Relaxed structures: amorphous SiO2/HfO2 with an oxide layer of 50% Te and 50% V

Each slab has the added oxide between SiO2 below and HfO2 above. Learned potentials melted, quenched and relaxed it. DFT then relaxed only its middle, for up to 12 steps.

A slab (Hf24O114Si24Te4V4), relaxed in r2SCAN:
170
Lattice="10.5 0 0 0 10.5 0 0 0 30" pbc="T T F"
O 6.755 5.609 5.295
O 3.919 6.022 5.285
O 9.316 6.219 5.303
O 10.026 8.776 5.301
O 8.464 3.611 5.47
O 1.366 6.71 5.468
O 8.96 0.891 5.684
Si 8.218 5.173 5.869
Si 10.4 7.28 5.869
O 2.693 2.35 5.982
O 5.055 3.831 6.036
Si 5.292 5.45 5.969
O 0.951 0.298 6.149
Si 9.948 10.167 6.152
Si 2.692 6.386 6.319
Si 8.991 2.382 6.388
O 4.995 1.237 6.676
Si 1.38 1.749 6.747
Si 4.161 2.634 6.654
O 0.071 2.704 6.661
O 3.12 7.67 7.213
O 5.401 6.365 7.335
O 5.299 9.043 7.288
O 2.547 5.173 7.413
O 8.339 5.241 7.487
O 10.437 7.407 7.5
O 9.418 9.768 7.65
O 8.08 2.36 7.742
Si 5.199 0.071 7.803
Si 4.609 7.704 7.871
O 3.86 3.095 8.176
O 1.715 1.569 8.311
O 6.625 0.3 8.51
Si 9.597 8.398 8.5
Si 3.162 4.442 8.74
O 3.906 0.121 8.781
O 8.208 7.57 8.769
Si 8.342 5.941 8.928
Si 7.508 1.544 9.012
Si 2.711 0.986 9.43
O 4.372 5.156 9.544
O 4.506 7.701 9.504
O 1.975 4.342 9.837
O 7.141 5.29 9.78
O 8.762 1.067 9.909
O 9.676 5.717 9.861
O 10.326 8.681 9.91
O 6.516 2.354 10.022
O 1.777 0.114 10.406
O 3.33 2.092 10.416
Si 4.379 6.443 10.536
Si 2.132 4.844 11.389
Si 6.868 5.314 11.381
O 2.97 6.273 11.368
Si 8.904 0.83 11.504
Si 9.793 5.812 11.488
O 5.668 6.409 11.538
Si 10.12 8.777 11.526
Si 6.37 2.396 11.645
O 8.823 9.728 11.794
Si 1.268 0.434 11.913
O 10.391 1.325 11.935
O 0.613 4.994 11.945
Si 3.459 2.248 12.02
O 6.323 3.953 12.03
O 8.324 5.467 12.092
O 10.023 7.293 12.09
O 7.679 1.609 12.241
O 5.001 1.831 12.295
O 2.974 3.777 12.286
O 0.847 9.437 12.376
O 2.439 1.189 12.727
Te 0.933 7.333 14.983
O 6.125 2.07 15.058
O 0.36 5.561 15.162
O 9.892 8.354 15.151
Te 7.354 0.487 15.324
Te 7.031 3.73 15.351
O 3.68 2.916 15.546
O 8.49 2.04 15.63
O 5.385 4.695 15.559
O 3.604 0.264 15.885
O 1.06 1.684 15.871
O 3.008 5.808 16.104
V 2.714 1.693 16.274
O 8.876 10.362 16.47
V 3.897 4.52 16.613
O 6.332 10.428 16.827
O 0.878 7.365 16.919
O 8.411 6.26 17.039
Hf 0.848 5.081 17.143
Hf 9.877 1.647 17.233
O 2.254 3.671 17.231
O 9.847 3.725 17.168
O 7.245 3.756 17.226
Hf 9.898 8.845 17.317
O 0.535 10.409 17.698
Hf 4.49 10.282 17.794
O 3.172 8.634 17.887
O 2.988 1.219 18.005
V 8.374 4.969 18.015
O 4.615 4.751 18.206
O 2.019 5.987 18.621
O 8.508 1.385 18.792
O 9.961 5.34 18.95
V 2.236 7.624 18.931
O 8.671 8.872 18.867
O 5.591 1.162 18.986
O 5.728 8.987 18.996
O 0.439 1.94 19.177
O 0.771 8.585 19.276
Hf 1.643 0.281 19.447
O 7.338 5.216 19.396
Hf 7.293 10.37 19.355
Te 1.963 3.721 19.886
O 3.555 10.223 20.066
Hf 5.311 5.035 20.188
O 2.752 2.049 20.415
O 3.094 7.581 20.371
Hf 4.707 1.54 20.731
Hf 9.531 1.769 20.736
O 3.383 4.643 20.655
Hf 4.79 8.619 20.74
Hf 9.7 8.515 20.808
Hf 9.289 5.389 20.912
O 8.617 3.438 20.972
O 8.355 7.125 21.021
O 8.509 10.434 20.959
O 0.625 0.001 21.147
O 5.713 3.286 21.073
O 5.628 6.815 21.092
O 0.371 6.841 21.244
O 5.892 10.391 21.239
O 0.663 3.541 21.267
O 4.668 1.657 22.884
O 9.919 1.663 22.881
O 4.672 5.158 22.884
O 9.922 5.164 22.883
O 4.674 8.663 22.887
O 9.925 8.656 22.884
O 1.943 1.657 23.077
O 7.193 1.659 23.08
O 1.947 5.158 23.079
O 7.197 5.159 23.078
O 1.952 8.657 23.078
O 7.199 8.656 23.079
Hf 0.829 3.408 23.364
Hf 6.079 3.409 23.367
Hf 0.831 6.909 23.368
Hf 6.083 6.908 23.368
Hf 0.832 10.406 23.364
Hf 6.08 10.407 23.369
Hf 3.414 1.656 24.466
Hf 8.664 1.658 24.465
Hf 3.415 5.155 24.468
Hf 8.666 5.158 24.467
Hf 3.418 8.657 24.469
Hf 8.668 8.657 24.468
O 4.706 3.407 24.836
O 9.956 3.41 24.834
O 4.709 6.905 24.837
O 9.96 6.908 24.839
O 4.709 10.409 24.841
O 9.958 10.41 24.832
O 2.265 3.405 24.894
O 7.516 3.41 24.895
O 2.268 6.908 24.897
O 7.519 6.907 24.897
O 2.267 10.406 24.893
O 7.518 10.406 24.894

A slab (Hf24O114Si24Te4V4), relaxed in r2SCAN:
170
Lattice="10.5 0 0 0 10.5 0 0 0 30" pbc="T T F"
O 10.09 9.16 5.233
O 9.346 1.275 5.317
O 10.116 6.56 5.302
O 9.196 4.045 5.449
O 2.081 8.043 5.542
Si 0.441 7.893 5.814
O 7.469 5.895 5.983
Si 9.2 10.285 6.009
Si 9.087 5.543 6.094
O 4.703 9.292 6.133
O 7.614 9.796 6.105
Si 9.341 2.633 6.238
O 5.853 1.203 6.299
O 4.55 5.86 6.289
Si 3.198 8.731 6.614
Si 6.062 10.117 6.644
O 5.995 3.833 6.76
Si 6.083 5.442 6.756
O 0.166 2.857 7.14
Si 6.465 2.39 7.242
O 8.076 2.392 7.217
O 2.293 9.936 7.209
O 10.027 10.475 7.414
Si 3.392 6.002 7.491
O 0.282 7.858 7.456
O 1.754 5.787 7.557
O 9.614 5.577 7.67
O 3.493 7.612 7.767
Si 1.002 10.329 8.108
O 6.267 6.156 8.199
Si 0.398 6.431 8.266
O 6.15 9.936 8.261
O 3.85 4.76 8.46
O 1.461 1.271 8.69
Si 0.568 2.601 8.682
O 6.029 2.026 8.76
O 1.567 3.739 9.202
Si 6.586 0.598 9.383
O 0.858 9.419 9.498
O 9.794 2.778 9.63
Si 3.044 4.08 9.719
Si 6.41 6.785 9.686
O 0.077 6.434 9.814
O 7.936 7.396 9.837
O 8.087 0.932 9.878
O 5.274 7.933 10.095
O 3.768 2.72 10.267
O 3.551 10.41 10.341
Si 8.8 2.135 10.709
O 6.35 5.489 10.661
Si 9.247 6.903 10.673
O 6.014 10.416 10.712
O 2.877 5.242 10.808
Si 4.786 9.351 10.789
Si 0.898 8.82 11.011
Si 3.357 1.39 11.116
O 2.157 7.79 11.207
O 7.793 3.269 11.305
O 9.953 8.136 11.44
O 1.838 1.744 11.597
O 8.78 5.691 11.635
Si 7.381 4.804 11.735
O 9.696 1.493 11.904
Si 2.626 6.378 11.923
O 0.978 9.947 12.163
Si 0.652 0.999 12.414
O 4.55 9.137 12.377
O 4.275 1.258 12.47
O 4.014 6.459 12.733
O 1.409 5.898 12.882
O 6.712 4.962 13.174
Si 4.679 10.441 13.336
O 0.724 1.274 14.016
O 6.147 10.448 14.02
Hf 5.228 5.969 14.161
Te 0.11 6.407 14.24
O 6.22 7.713 14.463
O 3.607 10.297 14.571
O 4.537 4.023 14.848
O 8.31 9.255 15.049
O 1.093 7.739 15.122
V 6.735 9.166 15.167
Te 0.031 2.248 15.526
O 0.888 5.222 15.498
O 3.779 6.468 15.563
O 8.921 6.442 15.824
O 9.168 1.087 16.086
Te 3.861 0.235 16.397
V 4.627 4.429 16.466
O 5.91 5.478 16.486
Hf 2.126 6.568 16.504
O 5.638 10 16.584
O 1.116 1.323 16.734
O 2.962 9.219 16.945
O 7.074 8.18 17.108
O 2.92 4.678 17.244
V 8.611 7.322 17.165
O 9.793 8.541 17.421
O 5.236 3.129 17.519
Hf 9.958 0.062 17.678
O 9.687 3.715 17.654
O 1.84 7.357 18.424
O 8.469 6.255 18.53
Hf 6.258 9.226 18.699
O 8.021 10.421 18.659
O 4.633 7.877 18.763
O 1.18 10.193 18.849
O 4.558 10.413 18.836
O 0.868 5.115 18.911
O 9.924 1.61 19.025
Te 6.394 4.078 18.994
Hf 2.877 9.004 19.07
V 9.992 3.72 19.235
Hf 2.646 4.09 19.176
O 4.67 4.985 19.179
O 3.209 2.238 19.613
O 6.091 2.505 20.022
O 8.446 3.239 20.012
O 0.994 3.056 20.07
O 6.637 7.845 20.209
Hf 1.105 1.064 20.335
Hf 8.203 1.193 20.293
Hf 1.086 6.617 20.318
Hf 4.621 1.139 20.415
Hf 4.735 6.677 20.371
O 10.01 7.825 20.442
Hf 8.379 6.764 20.481
O 2.917 7.744 20.687
O 6.43 0.04 20.767
O 2.841 5.225 20.83
O 9.848 5.243 20.837
O 6.525 5.28 20.773
O 2.876 10.46 20.859
O 9.859 0.189 20.97
O 1.15 1.173 22.509
O 4.661 1.167 22.513
O 8.161 1.172 22.511
O 1.145 6.42 22.506
O 4.66 6.417 22.508
O 8.149 6.423 22.509
O 1.15 3.897 22.7
O 4.653 3.891 22.697
O 8.15 3.896 22.702
O 1.155 9.147 22.695
O 4.658 9.144 22.701
O 8.156 9.145 22.706
Hf 2.902 5.01 22.987
Hf 6.402 5.014 22.992
Hf 9.899 5.015 22.99
Hf 2.906 10.263 22.992
Hf 6.409 10.263 22.995
Hf 9.906 10.267 22.993
Hf 1.151 2.43 24.091
Hf 4.654 2.429 24.092
Hf 8.153 2.429 24.092
Hf 1.152 7.68 24.086
Hf 4.655 7.677 24.089
Hf 8.155 7.677 24.093
O 2.903 1.138 24.46
O 6.41 1.139 24.464
O 9.906 1.139 24.466
O 2.902 3.579 24.517
O 6.399 3.58 24.521
O 9.901 3.581 24.519
O 2.902 6.387 24.451
O 6.404 6.388 24.465
O 9.9 6.389 24.462
O 2.903 8.827 24.517
O 6.403 8.829 24.523
O 9.909 8.83 24.519

A slab (Hf24O114Si24Te4V4), relaxed in r2SCAN:
170
Lattice="10.5 0 0 0 10.5 0 0 0 30" pbc="T T F"
O 8.869 8.301 5.296
O 10.175 5.834 5.417
O 6.502 7.397 5.543
O 6.655 10.052 5.546
O 0.759 0.532 5.553
O 0.396 3.266 5.599
O 6.299 2.237 5.682
O 8.28 4 5.697
O 0.887 8.255 5.858
Si 7.415 8.677 5.94
Si 10.03 7.358 5.984
Si 9.808 4.388 6.092
O 5.803 4.938 6.095
Si 6.811 3.659 6.289
Si 0.844 1.93 6.404
Si 6.358 0.833 6.527
Si 0.954 9.727 6.539
Si 6.037 6.415 6.738
O 2.39 1.992 6.967
O 4.859 0.7 7.243
O 2.43 9.941 7.207
O 7.738 0.859 7.426
O 4.779 7.23 7.38
O 9.678 7.114 7.547
O 10.222 1.77 7.604
O 7.6 8.695 7.583
O 10.159 9.803 7.561
Si 3.263 0.778 7.678
O 9.866 4.404 7.706
O 6.827 3.411 7.886
O 7.197 6.24 7.897
Si 9.21 0.554 8.073
Si 8.287 7.394 8.315
O 2.878 5.903 8.448
O 4.265 3.652 8.704
Si 3.914 7.117 8.723
Si 5.824 3.456 9.112
O 1.492 3.743 9.171
Si 10.345 3.935 9.166
O 3.225 0.932 9.307
Si 2.945 4.484 9.267
O 2.993 8.335 9.287
O 9.098 0.314 9.667
O 5.977 2.022 9.804
O 9.43 2.791 9.94
O 8.662 7.603 9.877
O 4.904 6.793 9.956
O 6.364 4.593 10.113
O 9.979 5.184 10.128
O 0.717 8.207 10.672
Si 9.056 1.447 10.831
O 3.325 4.867 10.823
Si 2.324 8.43 10.777
Si 3.193 0.846 10.942
Si 9.705 7.819 11.124
Si 4.195 6.178 11.289
Si 6.049 1.78 11.401
O 2.583 9.905 11.365
O 2.212 2.017 11.529
O 4.695 0.9 11.636
O 7.609 1.304 11.59
Si 6.497 4.598 11.725
Si 9.656 4.964 11.708
O 3.101 7.321 11.745
O 10.21 1.34 11.96
O 8.084 4.686 12.046
O 5.914 3.175 12.226
O 9.939 6.511 12.163
O 0.226 3.88 12.253
O 5.448 5.759 12.254
O 8.969 8.694 12.253
Si 0.887 2.379 12.439
V 9.055 7.683 13.852
O 1.284 2.307 13.986
O 8.63 6.061 14.373
O 6.146 1.639 14.456
O 10.432 8.216 14.571
O 7.807 8.443 14.709
Te 6.737 10.152 14.829
Te 2.067 7.245 15.152
O 2.813 0.472 15.278
O 5.862 4.546 15.383
V 6.503 2.9 15.549
O 8.084 3.4 15.55
O 3.448 5.986 15.457
V 1.763 1.619 15.569
O 8.214 0.377 15.791
O 0.849 6.097 16.038
Hf 7.808 5.485 16.14
O 0.271 0.941 16.228
O 5.761 9.662 16.317
O 6.257 6.961 16.533
O 2.407 8.393 16.546
O 2.427 2.706 16.755
Hf 4.798 5.617 16.843
O 8.996 7.112 16.89
Te 9.71 10.028 16.936
O 5.999 2.367 17.08
O 9.37 4.716 17.205
V 10.253 6.17 17.468
O 6.689 4.954 17.984
Hf 5.884 8.404 17.954
O 4.108 7.01 18.179
O 0.968 9.797 18.349
O 9.198 0.574 18.404
O 4.2 4.458 18.447
O 1.057 4.676 18.51
O 0.875 7.167 18.522
O 7.585 9.092 18.52
Hf 2.491 8.438 18.647
O 4.285 9.563 18.572
Hf 2.475 3.252 18.721
Hf 5.872 3.063 18.97
Te 9.634 2.882 19.269
O 4.022 2.073 19.427
O 1.183 1.994 19.538
O 9.348 6.221 19.46
O 7.824 3.481 19.58
O 6.359 1.261 19.706
O 6.061 6.885 19.805
Hf 7.55 5.56 19.937
Hf 7.864 10.398 20.044
Hf 0.583 0.173 20.131
Hf 4.252 5.855 20.127
Hf 4.515 0.255 20.154
Hf 0.872 5.798 20.151
O 2.611 7.052 20.303
O 2.517 9.81 20.48
O 9.362 1.504 20.569
O 2.591 4.428 20.562
O 5.788 4.382 20.608
O 10.008 4.139 20.661
O 9.58 9.403 20.653
O 6.052 9.507 20.679
O 0.797 0.224 22.257
O 4.3 0.219 22.256
O 7.805 0.223 22.26
O 0.8 5.474 22.269
O 4.303 5.469 22.265
O 7.808 5.472 22.264
O 0.804 2.947 22.465
O 4.3 2.943 22.454
O 7.805 2.946 22.459
O 0.804 8.194 22.456
O 4.305 8.192 22.451
O 7.809 8.194 22.454
Hf 6.053 4.06 22.745
Hf 2.555 9.309 22.736
Hf 6.056 9.31 22.74
Hf 9.556 9.313 22.742
Hf 2.553 4.061 22.752
Hf 9.555 4.063 22.753
Hf 0.802 1.471 23.847
Hf 4.301 1.471 23.842
Hf 7.803 1.474 23.846
Hf 4.306 6.725 23.846
Hf 7.807 6.726 23.847
Hf 0.805 6.728 23.852
O 2.55 0.178 24.207
O 6.052 0.179 24.212
O 9.553 0.181 24.217
O 2.555 5.433 24.223
O 6.058 5.43 24.217
O 9.554 5.433 24.227
O 2.554 2.62 24.279
O 6.049 2.62 24.269
O 9.552 2.622 24.279
O 2.558 7.875 24.27
O 6.056 7.872 24.268
O 9.556 7.877 24.274

A slab (Hf24O114Si24Te4V4), relaxed in r2SCAN:
170
Lattice="10.5 0 0 0 10.5 0 0 0 30" pbc="T T F"
O 4.819 0.511 5.266
O 2.461 5.691 5.43
O 5.513 8.206 5.418
O 1.726 8.403 5.533
O 7.354 10.024 5.534
O 10.147 10.12 5.506
O 2.208 0.648 5.594
O 3.628 3.132 5.62
O 5.112 5.533 5.607
O 7.657 6.452 5.572
O 10.402 6.494 5.8
Si 3.611 1.467 5.943
Si 5.764 9.775 5.862
Si 3.704 4.766 6.033
Si 6.106 6.777 6.01
Si 1.202 9.896 6.013
Si 1.471 6.856 6.068
Si 8.765 9.824 6.351
Si 8.962 6.721 6.542
O 8.879 8.307 6.947
O 8.666 0.412 7.541
O 3.866 1.414 7.543
O 5.441 9.821 7.469
O 6.324 6.992 7.616
O 1.096 9.805 7.617
O 8.414 3.063 7.688
O 3.632 4.993 7.653
O 1.766 6.825 7.677
O 8.94 5.704 7.822
Si 7.987 1.631 8.337
Si 5.03 0.634 8.36
O 6.371 1.542 8.41
Si 3.048 6.274 8.498
Si 8.961 4.293 8.618
O 4.09 7.516 8.696
O 0.04 3.918 8.979
Si 5.651 7.357 9.007
O 0.8 1.365 9.1
Si 1.006 10.27 9.213
O 6.191 8.673 9.749
O 4.605 0.495 9.829
O 8.607 1.517 9.822
Si 0.891 2.809 9.825
O 7.864 4.26 9.892
O 10.195 9.584 9.925
O 2.503 3.036 9.955
O 2.63 5.814 9.995
O 5.822 6.152 10.071
O 2.291 10.001 10.294
O 5.268 3.206 10.792
Si 3.667 0.072 11.032
Si 6.845 3.744 11.12
O 0.014 2.784 11.213
Si 3.642 2.985 11.154
Si 9.128 1.924 11.3
Si 6.264 8.982 11.344
O 7.744 9.646 11.442
Si 9.394 9.6 11.364
Si 2.799 5.756 11.614
Si 5.729 6.261 11.704
O 3.446 1.488 11.829
O 4.798 9.631 11.809
O 7.807 2.667 11.923
O 9.638 0.566 12.052
O 3.07 4.202 12.085
O 4.175 6.464 12.084
O 6.533 4.949 12.177
O 1.528 6.519 12.249
O 6.426 7.623 12.21
O 9.991 8.329 12.163
Si 0.517 7.472 13.104
O 1.353 8.514 14.027
O 10.151 6.482 14.071
Te 8.007 0.208 14.81
O 0.835 0.609 14.855
O 7.202 6.774 14.925
O 6.591 1.847 14.96
O 9.399 9.247 15.064
O 6.629 9.444 15.066
O 4.487 6.792 15.166
V 0.593 9.596 15.266
O 1.918 5.702 15.44
V 6.095 7.733 15.503
V 0.163 5.88 15.661
O 4.037 9.354 15.931
O 10.056 4.419 15.959
Te 5.196 2.082 16.187
O 8.592 0.661 16.541
Te 3.494 5.944 16.515
O 1.183 9.351 16.932
O 10.456 6.88 17.045
O 5.84 3.595 17.155
O 6.14 7.523 17.166
O 5.793 0.699 17.258
Te 8.87 2.579 17.254
O 2.813 7.438 17.445
V 3.305 9.438 17.354
O 2.907 0.564 17.589
O 0.132 2.042 17.666
Hf 0.841 7.65 18.735
O 4.681 9.211 18.727
O 7.854 1.806 18.769
O 9.239 3.922 18.828
O 4.589 5.77 18.794
Hf 1.167 0.572 18.922
O 2.319 2.442 19.082
O 1.596 5.601 19.073
O 7.181 5.752 19.059
O 7.274 9.122 19.104
O 2.17 9.178 19.097
Hf 6.147 0.396 19.216
Hf 5.851 4.172 19.182
Hf 6.025 7.442 19.221
O 10.227 9.581 19.333
O 5.261 2.236 19.363
Hf 0.764 3.713 19.5
O 9.763 7.182 19.971
O 10.499 1.754 20.172
Hf 8.619 5.596 20.51
Hf 3.22 5.77 20.475
Hf 8.683 9.053 20.485
Hf 3.626 2.205 20.585
Hf 8.709 2.39 20.581
Hf 3.499 9.188 20.589
O 4.516 4.138 20.708
O 4.615 7.447 20.695
O 4.763 0.311 20.754
O 2.194 0.48 20.88
O 7.655 0.472 20.918
O 7.258 3.922 20.898
O 7.4 7.421 21.003
O 2.048 7.474 20.956
O 2.086 3.982 21.057
O 9.932 4.135 21.066
O 3.255 2.219 22.639
O 3.25 5.718 22.638
O 3.256 9.232 22.64
O 8.508 2.22 22.656
O 8.503 5.723 22.656
O 8.511 9.229 22.657
O 0.725 2.22 22.843
O 5.982 2.222 22.849
O 0.723 5.719 22.839
O 5.977 5.723 22.842
O 0.728 9.221 22.844
O 5.983 9.225 22.848
Hf 1.843 0.472 23.125
Hf 7.097 0.473 23.142
Hf 1.839 3.97 23.122
Hf 7.093 3.972 23.138
Hf 1.837 7.47 23.121
Hf 7.092 7.473 23.139
Hf 4.502 2.221 24.229
Hf 9.759 2.217 24.239
Hf 4.501 5.721 24.227
Hf 9.757 5.718 24.238
Hf 4.505 9.225 24.227
Hf 9.762 9.22 24.239
O 3.211 0.476 24.6
O 8.466 0.472 24.618
O 3.208 3.973 24.596
O 8.461 3.971 24.612
O 3.208 7.474 24.59
O 8.462 7.472 24.613
O 0.409 0.469 24.66
O 5.652 0.472 24.661
O 0.405 3.968 24.657
O 5.648 3.974 24.657
O 0.405 7.466 24.654
O 5.647 7.472 24.658

A slab (Hf24O114Si24Te4V4), relaxed in r2SCAN:
170
Lattice="10.5 0 0 0 10.5 0 0 0 30" pbc="T T F"
O 3.666 2.724 5.346
O 3.032 5.545 5.269
O 1.016 7.548 5.304
O 10.329 9.98 5.494
O 8.821 7.913 5.57
O 4.324 0.111 5.73
O 6.169 8.656 5.694
O 1.853 0.997 5.877
O 6.963 6.157 5.934
O 3.54 8.05 5.932
O 9.912 2.078 5.99
Si 3.625 4.202 6.035
Si 2.386 6.914 5.951
Si 10.304 8.427 5.972
Si 3.38 1.358 6.197
Si 7.364 7.682 6.238
Si 0.332 0.782 6.313
Si 4.714 9.126 6.275
O 7.902 3.769 6.422
O 5.187 4.408 6.403
O 10.488 4.592 6.714
Si 6.7 4.818 6.78
Si 9.413 3.357 6.858
O 2.556 3.998 7.259
O 1.871 6.428 7.435
O 10.494 8.426 7.603
Si 1.29 4.928 7.671
O 3.558 1.579 7.804
O 7.48 7.823 7.837
O 0.295 0.471 7.916
O 4.841 9.188 7.877
O 9.469 2.91 8.418
O 6.757 5.049 8.391
Si 10.331 9.633 8.692
O 4.723 3.605 9.018
O 8.796 9.736 9.137
Si 3.624 2.266 9.209
O 0.831 4.709 9.176
Si 7.617 8.626 9.272
Si 4.814 9.811 9.406
O 1.99 2.496 9.643
Si 0.382 3.195 9.554
Si 6.082 4.229 9.6
O 6.364 9.526 9.794
O 4.364 0.882 9.903
O 0.802 9.324 9.928
O 7.026 3.006 10.115
O 3.86 8.751 10.18
O 8.007 7.569 10.43
O 5.753 5.169 10.86
O 10.298 3.272 11.053
O 9.689 5.845 11.463
Si 0.784 9.163 11.531
Si 7.28 2.735 11.676
Si 3.661 8.228 11.695
Si 8.86 7.219 11.775
O 8.231 1.401 11.948
O 3.98 6.668 11.947
O 9.954 8.411 12.028
O 0.855 0.163 12.126
O 3.649 3.992 12.069
Si 9.687 4.373 12.136
Si 4.741 5.265 12.126
O 2.094 8.385 12.064
O 8.125 3.932 12.358
O 5.976 2.453 12.585
O 4.604 9.211 12.566
Te 3.746 2.263 12.9
O 7.948 7.025 13.07
O 7.213 9.851 13.2
O 1.812 2.293 13.336
Si 0.938 0.924 13.542
O 5.537 5.152 13.505
O 10.383 4.348 13.577
Te 7.997 0.96 13.778
Si 5.675 9.393 13.774
O 9.877 0.982 14.084
O 5.914 7.976 14.44
O 5.145 0.169 14.617
O 4.236 2.87 14.639
O 1.778 0.137 14.668
Te 5.956 3.853 14.929
V 7.558 7.187 14.884
O 8.267 5.57 15.304
O 8.595 8.299 15.304
Hf 10.169 4.904 15.492
Te 1.711 9.06 15.793
O 5.126 5.039 16.022
O 1.988 4.442 16.064
O 3.4 6.914 16.138
O 0.622 6.527 16.235
Hf 5.116 0.662 16.62
O 6.587 7.164 16.652
O 5.987 2.575 16.812
O 9.964 3.551 16.83
O 3.18 9.771 16.765
O 0.296 9.552 16.855
O 6.598 10.066 16.85
V 2.052 5.771 16.994
V 4.838 6.555 17.079
Hf 7.104 8.542 18.148
O 3.474 5.862 18.213
O 4.915 8.028 18.212
O 5.741 5.505 18.399
O 8.853 7.577 18.355
O 4.587 0.264 18.525
O 1.125 5.139 18.507
O 1.662 7.873 18.51
Hf 6.717 3.76 18.563
O 8.448 4.99 18.612
O 8.567 10.037 18.679
Hf 10.034 3.784 18.856
Hf 10.343 8.913 18.886
Hf 3.247 9.124 18.948
O 1.566 10.492 18.957
O 8.275 2.517 19.107
O 5.459 2.873 19.684
O 0.134 2.085 19.949
O 6.792 7.59 19.972
Hf 8.577 0.848 20.147
O 2.812 2.116 20.118
Hf 1.683 6.356 20.125
Hf 8.509 6.37 20.115
Hf 4.953 6.238 20.156
V 1.543 1.096 20.305
Hf 4.873 1.163 20.274
O 10.377 7.447 20.334
O 3.395 7.618 20.336
O 6.692 0.193 20.571
O 10.184 4.898 20.612
O 6.77 5.038 20.641
O 3.281 5.094 20.698
O 3.297 10.238 20.703
O 10.23 10.169 20.657
O 1.501 0.94 22.291
O 5.008 0.942 22.286
O 8.511 0.936 22.295
O 1.497 6.188 22.292
O 5.006 6.187 22.288
O 8.502 6.187 22.291
O 1.501 3.663 22.48
O 5.004 3.666 22.481
O 8.502 3.659 22.481
O 1.505 8.915 22.483
O 5.009 8.917 22.471
O 8.511 8.912 22.483
Hf 3.252 4.784 22.773
Hf 6.755 4.784 22.775
Hf 10.25 4.782 22.773
Hf 3.258 10.035 22.77
Hf 6.762 10.035 22.77
Hf 10.258 10.035 22.781
Hf 1.503 2.199 23.872
Hf 5.005 2.2 23.87
Hf 8.504 2.198 23.876
Hf 1.502 7.449 23.872
Hf 8.504 7.447 23.873
Hf 5.005 7.452 23.865
O 3.26 0.911 24.237
O 6.756 0.911 24.239
O 3.253 6.163 24.238
O 6.755 6.161 24.244
O 10.252 6.158 24.244
O 10.258 0.91 24.252
O 3.253 3.352 24.3
O 6.753 3.353 24.305
O 10.252 3.35 24.301
O 3.259 8.602 24.294
O 6.753 8.603 24.295
O 10.255 8.6 24.308
